Relaxed structures: R-3m SrCN2(01-12) on I-42d CuInS2(110)

2 cells of SrCN2(01-12) on 1 of CuInS2(110), with [2-201] along [1-11]; the film is strained by +0.3% and −1.7% in the plane and +1.8% along its normal. The learned potential PET-MAD placed the film on the substrate, for up to three pairs of terminations. DFT then relaxed up to 6 Å on each side of the interface, with the rest of the substrate held and the rest of the film rigid, and the same atoms of each slab alone.

The interface (12 C, 12 Cu, 12 In, 24 N, 24 S and 12 Sr atoms), relaxed in r2SCAN+rVV10:
96
Lattice="6.7768 0 0 -2.3177 6.3681 0 0 0 53.76" pbc="T T F"
S 1.046 3.769 6.758
S 5.702 0.843 6.882
In 1.35 5.997 7.49
Cu -0.854 2.984 7.558
Cu 2.058 3.312 8.74
S 4.342 3.916 8.827
In 0.067 0.03 8.907
S 2.329 0.976 9.047
S 1.138 4.064 10.733
In 5.593 3.179 10.842
Cu 1.089 6.367 10.842
S 5.591 0.704 10.967
S 2.187 0.704 12.679
Cu 0 0 12.792
In 2.23 3.184 12.792
S 4.546 4.072 12.904
S 5.705 0.888 14.622
In 3.388 0 14.735
Cu -1.159 3.184 14.735
S 1.028 3.888 14.848
S 4.416 3.888 16.566
In 0 0 16.679
Cu 2.23 3.184 16.679
S 2.316 0.888 16.791
S 1.157 4.072 18.509
Cu 3.388 0 18.622
In -1.159 3.184 18.622
S 5.575 0.704 18.735
S 2.187 0.704 20.453
Cu 0 0 20.566
In 2.23 3.184 20.566
S 4.546 4.072 20.678
S 5.705 0.888 22.396
In 3.388 0 22.509
Cu -1.159 3.184 22.509
S 1.028 3.888 22.622
S 4.409 3.917 24.315
In -0.009 0.031 24.482
Cu 2.231 3.192 24.45
S 2.319 0.9 24.563
In -1.145 3.209 26.341
S 1.157 4.126 26.262
Cu 3.353 0.06 26.432
S 5.552 0.741 26.542
In 2.299 3.038 28.142
Cu -0.015 0.103 28.32
S 2.229 0.639 28.316
S 4.53 4.105 28.359
N 1.61 3.634 30.236
N 6.153 0.463 30.373
Sr -0.878 2.995 30.819
Sr 1.356 6.205 30.778
C 2.486 3.03 30.888
C -2.039 6.193 30.928
N 3.365 2.424 31.465
N -1.134 5.551 31.45
N -0.634 2.845 33.414
N 1.595 6.029 33.402
C 0.264 2.222 33.982
Sr 3.666 2.208 34.019
Sr -0.892 5.402 33.992
C 2.488 5.403 33.973
N 3.38 4.779 34.549
N 1.16 1.601 34.553
N 3.87 1.998 36.561
N -0.678 5.182 36.561
Sr 1.409 1.468 37.162
C 4.799 1.468 37.163
C 0.251 4.652 37.163
Sr 3.638 4.652 37.162
N 5.727 0.936 37.765
N 1.179 4.12 37.765
N 1.595 1.219 39.735
N 3.824 4.403 39.735
C 2.524 0.689 40.338
Sr 5.911 0.688 40.337
Sr 1.363 3.872 40.337
C 4.753 3.873 40.338
N 3.452 0.156 40.94
N -1.095 3.34 40.94
N 6.15 0.569 42.952
N 1.603 3.753 42.952
Sr -0.866 3.118 43.533
C 2.518 3.121 43.474
C -2.029 6.305 43.474
Sr 1.363 6.302 43.533
N 3.432 2.489 43.994
N -1.116 5.673 43.994
N -0.762 3.046 46.189
N 1.467 6.23 46.189
C 0.199 2.38 46.598
Sr 3.536 2.416 46.554
Sr -1.012 5.599 46.554
C 2.429 5.564 46.598
N 1.149 1.719 46.975
N 3.379 4.903 46.975

The strained slab of R-3m SrCN2(01-12) alone (12 C, 24 N and 12 Sr atoms), relaxed in r2SCAN+rVV10:
48
Lattice="6.7768 0 0 -2.3177 6.3681 0 0 0 30.24" pbc="T T F"
N 6.148 0.477 6.921
N 1.6 3.661 6.921
Sr -0.788 2.961 7.329
C 2.55 2.996 7.3
Sr 1.442 6.145 7.329
C -1.997 6.18 7.3
N 3.513 2.322 7.693
N -1.034 5.506 7.693
N -0.715 2.909 9.886
N 1.515 6.093 9.886
Sr 3.581 2.277 10.342
Sr -0.966 5.461 10.342
C 0.199 2.272 10.405
C 2.429 5.456 10.405
N 1.116 1.634 10.919
N 3.345 4.818 10.919
N 3.816 2.051 12.923
N -0.731 5.235 12.923
Sr 1.355 1.521 13.525
C 4.745 1.521 13.526
C 0.198 4.705 13.526
Sr 3.585 4.705 13.525
N 5.673 0.989 14.128
N 1.126 4.173 14.128
N 1.542 1.271 16.098
N 3.771 4.455 16.098
C 2.47 0.741 16.701
Sr 5.857 0.741 16.7
Sr 1.31 3.925 16.7
C 4.7 3.925 16.701
N 3.399 0.209 17.303
N -1.149 3.393 17.303
N 6.097 0.621 19.315
N 1.55 3.805 19.315
C 2.465 3.174 19.836
C -2.083 6.358 19.836
Sr -0.92 3.171 19.896
Sr 1.31 6.355 19.896
N 3.378 2.542 20.356
N -1.169 5.726 20.356
N -0.815 3.099 22.552
N 1.414 6.283 22.552
Sr 3.482 2.468 22.916
Sr -1.065 5.652 22.916
C 0.146 2.432 22.961
C 2.375 5.616 22.961
N 1.096 1.772 23.338
N 3.325 4.955 23.338
